Relaxed structures from a DFT study of Sn(NMe2)4 adsorbed on Si0.5Ge0.5(100)-(2×1), with one Cl on each dimer atom

They can include metastable forms and reference structures, such as a clean host or a free molecule. Learned potentials proposed many of the starting structures, and made any amorphous part.

A slab (C8Cl8Ge28H40N4Si28Sn), relaxed in r2SCAN+rVV10 with the first 32 atoms held:
117
Lattice="11.0667 0 0 0 11.0667 0 0 0 35" pbc="T T F"
H 3.596 0.844 5.008
H 9.13 0.837 5.006
H 4.705 1.918 5.013
H 10.255 1.961 5.027
H 0.814 3.579 5.035
H 6.37 3.603 5.013
H 1.926 4.693 5.019
H 7.489 4.716 5.039
H 9.122 6.337 5.039
H 3.593 6.367 5
H 4.722 7.495 5.027
H 10.248 7.492 5.04
H 0.82 9.111 5.042
H 6.348 9.117 5.04
H 1.931 10.231 5.012
H 7.464 10.232 5.009
Ge 2.767 0 5.954
Ge 8.3 0 5.954
Si 0 2.767 5.954
Ge 5.533 2.767 5.954
Ge 2.767 5.533 5.954
Si 8.3 5.533 5.954
Si 0 8.3 5.954
Si 5.533 8.3 5.954
Si 1.383 1.383 7.337
Ge 6.917 1.383 7.337
Si 4.15 4.15 7.337
Ge 9.683 4.15 7.337
Si 1.383 6.917 7.337
Si 6.917 6.917 7.337
Ge 4.15 9.683 7.337
Ge 9.683 9.683 7.337
Si 2.725 2.804 8.667
Si 0.047 5.513 8.697
Ge 5.537 5.532 8.717
Ge 2.753 8.28 8.736
Si 8.259 8.3 8.681
Si 5.546 11.047 8.709
Ge 0.001 0.044 8.757
Ge 8.331 2.744 8.78
Ge 4.114 1.383 9.986
Ge 9.659 6.896 9.986
Si 1.367 4.125 10.119
Si 6.937 4.164 10.064
Si 1.4 9.701 10.059
Si 9.714 1.4 10.216
Ge 4.164 6.921 10.209
Ge 6.905 9.663 10.155
Ge 5.535 2.774 11.37
Si 8.28 5.542 11.377
Ge 11.052 8.32 11.362
Si 2.769 11.058 11.373
Si 0.036 2.765 11.564
Ge 2.73 5.489 11.589
Si 5.539 8.305 11.629
Ge 8.338 11.059 11.612
Si 1.433 1.294 12.823
Si 4.105 9.768 12.841
Ge 6.832 1.412 12.925
Ge 4.218 4.098 12.938
Ge 9.656 4.229 12.861
Si 6.97 6.847 12.852
Ge 1.294 6.961 12.911
Si 9.775 9.628 12.892
Si 5.011 0.444 14.125
Ge 3.266 2.18 14.114
Ge 7.763 3.322 14.124
Si 6.04 5.092 14.126
Si 10.55 6.038 14.147
Ge 8.816 7.782 14.091
Ge 2.247 8.878 14.079
Si 0.479 10.608 14.08
Cl 0.006 0.033 16.012
Cl 5.569 5.613 16.049
Cl 5.492 11 16.049
Cl 2.708 2.667 16.149
Cl 11.013 5.544 16.079
Cl 8.274 8.328 16.117
Cl 2.78 8.364 16.116
Cl 8.287 2.833 16.167
H 0.347 8.89 17.957
H 2.145 10.673 18.01
H 8.709 10.786 18.003
H 0.262 2.314 18.063
H 7.428 0.905 18.309
H 10.136 3.588 18.375
H 7.137 10.252 18.614
H 0.784 3.874 18.715
C 7.894 11.047 18.683
C 11.056 3.115 18.755
C 0.03 9.268 18.938
H 10.026 9.079 19.04
N 0.315 10.689 19.042
C 1.741 10.963 18.988
H 1.936 0.961 19.128
H 0.556 8.672 19.702
H 2.31 10.408 19.753
N 8.37 0.102 20.046
N 10.912 2.61 20.106
Sn 10.282 0.698 20.38
H 6.882 1.517 20.629
H 9.495 4.094 20.698
C 7.332 0.563 20.948
C 10.441 3.631 21.023
H 6.521 10.891 21.001
H 0.118 4.435 21.106
H 7.729 0.698 21.956
H 10.287 3.213 22.02
N 10.526 0.398 22.375
H 9.154 9.874 22.42
H 1.072 1.74 22.5
H 1.49 0.076 22.949
H 10.797 9.414 22.903
C 10.046 10.22 22.944
C 0.696 0.839 22.99
H 0.529 1.076 24.049
H 9.784 10.363 24.001

A slab (C8Cl8Ge28H40N4Si28Sn), relaxed in r2SCAN+rVV10 with the first 32 atoms held:
117
Lattice="11.0667 0 0 0 11.0667 0 0 0 35" pbc="T T F"
H 3.596 0.844 5.008
H 9.13 0.837 5.006
H 4.705 1.918 5.013
H 10.255 1.961 5.027
H 0.814 3.579 5.035
H 6.37 3.603 5.013
H 1.926 4.693 5.019
H 7.489 4.716 5.039
H 9.122 6.337 5.039
H 3.593 6.367 5
H 4.722 7.495 5.027
H 10.248 7.492 5.04
H 0.82 9.111 5.042
H 6.348 9.117 5.04
H 1.931 10.231 5.012
H 7.464 10.232 5.009
Ge 2.767 0 5.954
Ge 8.3 0 5.954
Si 0 2.767 5.954
Ge 5.533 2.767 5.954
Ge 2.767 5.533 5.954
Si 8.3 5.533 5.954
Si 0 8.3 5.954
Si 5.533 8.3 5.954
Si 1.383 1.383 7.337
Ge 6.917 1.383 7.337
Si 4.15 4.15 7.337
Ge 9.683 4.15 7.337
Si 1.383 6.917 7.337
Si 6.917 6.917 7.337
Ge 4.15 9.683 7.337
Ge 9.683 9.683 7.337
Si 2.725 2.805 8.666
Si 0.047 5.514 8.696
Ge 5.537 5.532 8.718
Ge 2.753 8.281 8.737
Si 8.258 8.301 8.681
Si 5.546 11.048 8.709
Ge 0.002 0.043 8.757
Ge 8.332 2.743 8.78
Ge 4.113 1.382 9.985
Ge 9.66 6.898 9.985
Si 1.366 4.127 10.118
Si 6.938 4.163 10.063
Si 1.4 9.702 10.062
Si 9.715 1.399 10.216
Ge 4.164 6.922 10.209
Ge 6.903 9.664 10.154
Ge 5.537 2.771 11.366
Si 8.283 5.541 11.374
Ge 11.052 8.319 11.366
Si 2.771 11.057 11.376
Si 0.037 2.767 11.563
Ge 2.728 5.492 11.588
Si 5.538 8.308 11.63
Ge 8.336 11.057 11.611
Si 1.435 1.299 12.823
Si 6.972 6.848 12.846
Si 4.101 9.766 12.846
Ge 6.833 1.411 12.926
Ge 4.218 4.097 12.929
Ge 9.658 4.229 12.861
Ge 1.299 6.968 12.916
Si 9.771 9.627 12.895
Si 5.014 0.441 14.127
Ge 3.272 2.182 14.112
Ge 7.765 3.321 14.125
Si 6.043 5.089 14.112
Si 10.557 6.035 14.146
Ge 8.817 7.776 14.092
Ge 2.247 8.881 14.099
Si 0.483 10.606 14.069
Cl 11.058 0.062 15.991
Cl 5.564 5.618 16.035
Cl 5.496 10.984 16.049
Cl 2.728 2.693 16.145
Cl 11.033 5.533 16.073
Cl 8.265 8.304 16.121
Cl 8.27 2.848 16.176
Cl 2.693 8.45 16.176
H 3.302 6.047 17.808
H 5.091 7.882 17.838
H 0.53 7.94 18.057
H 3.127 10.59 18.094
H 1.862 0.685 18.529
H 10.389 9.149 18.529
H 10.043 7.425 18.727
C 2.834 0.267 18.838
H 3.564 1.086 18.797
C 3.044 6.386 18.82
C 4.729 8.117 18.848
C 10.838 8.18 18.804
H 1.983 6.181 18.98
N 3.314 7.806 18.962
H 4.903 9.18 19.024
H 3.622 5.77 19.529
H 5.348 7.547 19.559
N 0.337 8.175 20.14
N 2.806 10.756 20.169
Sn 2.25 8.815 20.385
H 1.347 1.06 20.918
H 9.968 9.544 20.936
C 10.429 8.565 21.143
C 2.336 0.639 21.162
H 3.037 1.481 21.236
H 9.617 7.827 21.183
H 2.271 0.17 22.146
H 10.889 8.611 22.132
N 2.649 8.415 22.337
H 1.354 6.76 22.382
H 4.206 9.823 22.429
H 3.05 6.348 22.694
H 4.732 8.156 22.728
C 2.273 7.113 22.854
C 3.911 8.875 22.884
H 2.096 7.171 23.936
H 3.821 9.033 23.966

A slab (C8Cl8Ge28H40N4Si28Sn), relaxed in r2SCAN+rVV10 with the first 32 atoms held:
117
Lattice="11.0667 0 0 0 11.0667 0 0 0 35" pbc="T T F"
H 3.596 0.844 5.008
H 9.13 0.837 5.006
H 4.705 1.918 5.013
H 10.255 1.961 5.027
H 0.814 3.579 5.035
H 6.37 3.603 5.013
H 1.926 4.693 5.019
H 7.489 4.716 5.039
H 9.122 6.337 5.039
H 3.593 6.367 5
H 4.722 7.495 5.027
H 10.248 7.492 5.04
H 0.82 9.111 5.042
H 6.348 9.117 5.04
H 1.931 10.231 5.012
H 7.464 10.232 5.009
Ge 2.767 0 5.954
Ge 8.3 0 5.954
Si 0 2.767 5.954
Ge 5.533 2.767 5.954
Ge 2.767 5.533 5.954
Si 8.3 5.533 5.954
Si 0 8.3 5.954
Si 5.533 8.3 5.954
Si 1.383 1.383 7.337
Ge 6.917 1.383 7.337
Si 4.15 4.15 7.337
Ge 9.683 4.15 7.337
Si 1.383 6.917 7.337
Si 6.917 6.917 7.337
Ge 4.15 9.683 7.337
Ge 9.683 9.683 7.337
Si 2.725 2.804 8.667
Si 0.047 5.514 8.697
Ge 5.537 5.533 8.718
Ge 2.753 8.281 8.735
Si 8.259 8.301 8.682
Si 5.547 11.047 8.709
Ge 0.001 0.043 8.758
Ge 8.331 2.744 8.779
Ge 4.114 1.381 9.985
Ge 9.661 6.898 9.987
Si 1.366 4.126 10.119
Si 6.938 4.164 10.062
Si 1.401 9.702 10.06
Si 9.714 1.401 10.215
Ge 4.163 6.924 10.209
Ge 6.905 9.664 10.156
Ge 5.538 2.771 11.365
Si 8.28 5.543 11.375
Ge 11.056 8.321 11.365
Si 2.77 11.057 11.376
Si 0.035 2.767 11.564
Ge 2.728 5.492 11.588
Si 5.537 8.308 11.63
Ge 8.337 11.061 11.612
Si 1.433 1.296 12.824
Si 6.965 6.846 12.847
Si 4.105 9.771 12.85
Ge 6.833 1.413 12.928
Ge 4.222 4.1 12.924
Ge 9.655 4.23 12.859
Ge 1.296 6.963 12.92
Si 9.775 9.631 12.892
Si 5.011 0.452 14.132
Ge 3.267 2.19 14.106
Ge 7.76 3.329 14.122
Si 6.035 5.093 14.123
Si 10.545 6.039 14.146
Ge 8.81 7.783 14.079
Ge 2.252 8.878 14.094
Si 0.483 10.607 14.081
Cl 11.056 0.067 15.999
Cl 2.701 2.725 16.128
Cl 10.997 5.549 16.081
Cl 5.579 5.565 16.063
Cl 8.25 8.334 16.1
Cl 2.774 8.383 16.137
Cl 5.487 11.018 16.061
Cl 8.276 2.854 16.171
H 5.898 7.884 17.945
H 3.198 5.902 17.976
H 7.718 6.132 18.025
H 5.857 3.34 18.096
H 1.959 4.681 18.312
H 4.653 2.082 18.423
H 1.606 6.399 18.564
C 2.39 5.635 18.66
H 6.363 1.792 18.783
C 5.572 2.556 18.801
C 5.573 7.502 18.922
C 7.302 5.825 18.993
N 5.871 6.083 19.028
H 4.498 7.677 19.011
H 7.504 4.759 19.121
H 6.081 8.105 19.692
H 7.854 6.374 19.773
N 2.864 5.574 20.028
N 5.423 3.09 20.141
Sn 4.782 5.002 20.375
H 1.403 4.148 20.658
H 3.996 1.625 20.756
C 1.833 5.123 20.944
H 1.006 5.846 20.966
C 4.942 2.09 21.076
H 5.681 1.284 21.177
H 2.228 5.033 21.957
H 4.787 2.527 22.064
N 5.029 5.351 22.362
H 3.656 6.942 22.371
H 6.642 4.014 22.519
H 5.302 7.418 22.827
H 7.064 5.691 22.913
C 4.553 6.612 22.898
C 6.27 4.929 22.983
H 4.298 6.501 23.96
H 6.11 4.726 24.05

A slab (C8Cl8Ge28H40N4Si28Sn), relaxed in r2SCAN+rVV10 with the first 32 atoms held:
117
Lattice="11.0667 0 0 0 11.0667 0 0 0 35" pbc="T T F"
H 3.596 0.844 5.008
H 9.13 0.837 5.006
H 4.705 1.918 5.013
H 10.255 1.961 5.027
H 0.814 3.579 5.035
H 6.37 3.603 5.013
H 1.926 4.693 5.019
H 7.489 4.716 5.039
H 9.122 6.337 5.039
H 3.593 6.367 5
H 4.722 7.495 5.027
H 10.248 7.492 5.04
H 0.82 9.111 5.042
H 6.348 9.117 5.04
H 1.931 10.231 5.012
H 7.464 10.232 5.009
Ge 2.767 0 5.954
Ge 8.3 0 5.954
Si 0 2.767 5.954
Ge 5.533 2.767 5.954
Ge 2.767 5.533 5.954
Si 8.3 5.533 5.954
Si 0 8.3 5.954
Si 5.533 8.3 5.954
Si 1.383 1.383 7.337
Ge 6.917 1.383 7.337
Si 4.15 4.15 7.337
Ge 9.683 4.15 7.337
Si 1.383 6.917 7.337
Si 6.917 6.917 7.337
Ge 4.15 9.683 7.337
Ge 9.683 9.683 7.337
Si 2.725 2.805 8.666
Si 0.047 5.514 8.696
Ge 5.537 5.533 8.718
Ge 2.752 8.281 8.736
Si 8.258 8.301 8.681
Si 5.546 11.047 8.709
Ge 0.001 0.044 8.758
Ge 8.33 2.744 8.78
Ge 4.113 1.383 9.984
Ge 9.66 6.898 9.985
Si 1.367 4.127 10.118
Si 6.937 4.164 10.064
Si 1.4 9.702 10.062
Si 9.714 1.401 10.216
Ge 4.162 6.924 10.209
Ge 6.904 9.663 10.155
Ge 5.535 2.773 11.367
Si 8.281 5.543 11.375
Ge 11.052 8.322 11.366
Si 2.77 11.059 11.376
Si 0.036 2.769 11.562
Ge 2.728 5.492 11.589
Si 5.537 8.308 11.631
Ge 8.335 11.059 11.611
Si 1.433 1.3 12.823
Si 6.967 6.845 12.847
Si 4.105 9.772 12.849
Ge 6.831 1.411 12.924
Ge 4.222 4.103 12.931
Ge 9.658 4.231 12.859
Ge 1.293 6.963 12.918
Si 9.77 9.629 12.895
Si 5.01 0.452 14.134
Ge 3.267 2.191 14.11
Ge 7.764 3.323 14.114
Si 6.044 5.089 14.124
Ge 8.807 7.782 14.088
Ge 2.244 8.884 14.083
Si 0.478 10.611 14.075
Si 10.546 6.039 14.151
Cl 11.054 0.066 15.996
Cl 2.707 2.713 16.137
Cl 11.007 5.549 16.084
Cl 5.617 5.558 16.072
Cl 8.234 8.324 16.107
Cl 2.756 8.4 16.132
Cl 5.487 11.019 16.063
Cl 8.284 2.841 16.161
H 3.276 6.145 17.837
H 5.112 7.911 17.82
H 5.132 3.375 18.072
H 7.844 5.92 18.082
H 6.338 2.147 18.496
H 9.04 4.703 18.557
H 4.614 1.83 18.756
C 5.387 2.61 18.808
C 8.592 5.67 18.837
C 3.634 5.881 18.841
H 9.387 6.426 18.779
C 5.376 7.551 18.823
N 5.061 6.138 18.95
H 3.421 4.822 19.004
H 6.445 7.72 18.968
H 4.829 8.178 19.547
H 3.039 6.465 19.562
N 5.441 3.171 20.144
N 8.009 5.659 20.166
Sn 6.072 5.088 20.381
H 6.833 1.728 20.883
H 9.409 4.253 20.955
C 5.864 2.192 21.129
H 5.125 1.382 21.194
C 8.963 5.236 21.174
H 9.787 5.959 21.238
H 5.949 2.649 22.117
H 8.488 5.18 22.156
N 5.677 5.481 22.336
H 4.064 4.136 22.403
H 7.035 7.083 22.408
H 3.603 5.819 22.72
H 5.355 7.558 22.721
C 4.394 5.066 22.87
C 6.102 6.761 22.872
H 4.472 4.892 23.952
H 6.273 6.68 23.954
